Relaxed surfaces of FePd (P4/mmm)

Miller indices refer to the conventional cell with roughly a = 2.7 Å, c = 3.7 Å. A slab's termination, or an adsorbate's site, needn't be the most stable one. Unless it was free, the lattice is the bulk crystal's, which may come from another functional.

A (201) slab (18 Fe and 18 Pd atoms, net moment 64 μB), relaxed in r2SCAN:
36
Lattice="2.7065 0 0 0 15.9032 0 0 0 25.7319" pbc="T T F"
Fe 0 15.805 7.315
Pd 1.353 5.738 7.816
Pd 1.353 13.628 7.761
Fe 0 3.585 8.589
Fe 0 11.46 8.56
Pd 1.353 1.381 8.922
Pd 1.353 9.28 9.019
Fe 0 7.075 9.614
Fe 0 14.986 9.59
Pd 1.353 4.94 10.396
Pd 1.353 12.811 10.362
Fe 0 2.621 10.906
Fe 0 10.526 10.918
Pd 1.353 0.341 11.509
Pd 1.353 8.255 11.575
Fe 0 14.074 12.287
Fe 0 6.116 12.367
Pd 1.353 3.891 12.866
Pd 1.353 11.843 12.866
Fe 0 1.666 13.364
Fe 0 9.611 13.445
Pd 1.353 7.441 14.223
Pd 1.353 15.431 14.157
Fe 0 5.161 14.826
Fe 0 13.16 14.814
Pd 1.353 2.843 15.336
Pd 1.353 10.874 15.37
Fe 0 0.707 16.118
Fe 0 8.699 16.142
Pd 1.353 14.405 16.713
Pd 1.353 6.401 16.81
Fe 0 4.197 17.143
Fe 0 12.225 17.172
Pd 1.353 2.044 17.916
Pd 1.353 10.057 17.971
Fe 0 7.88 18.417
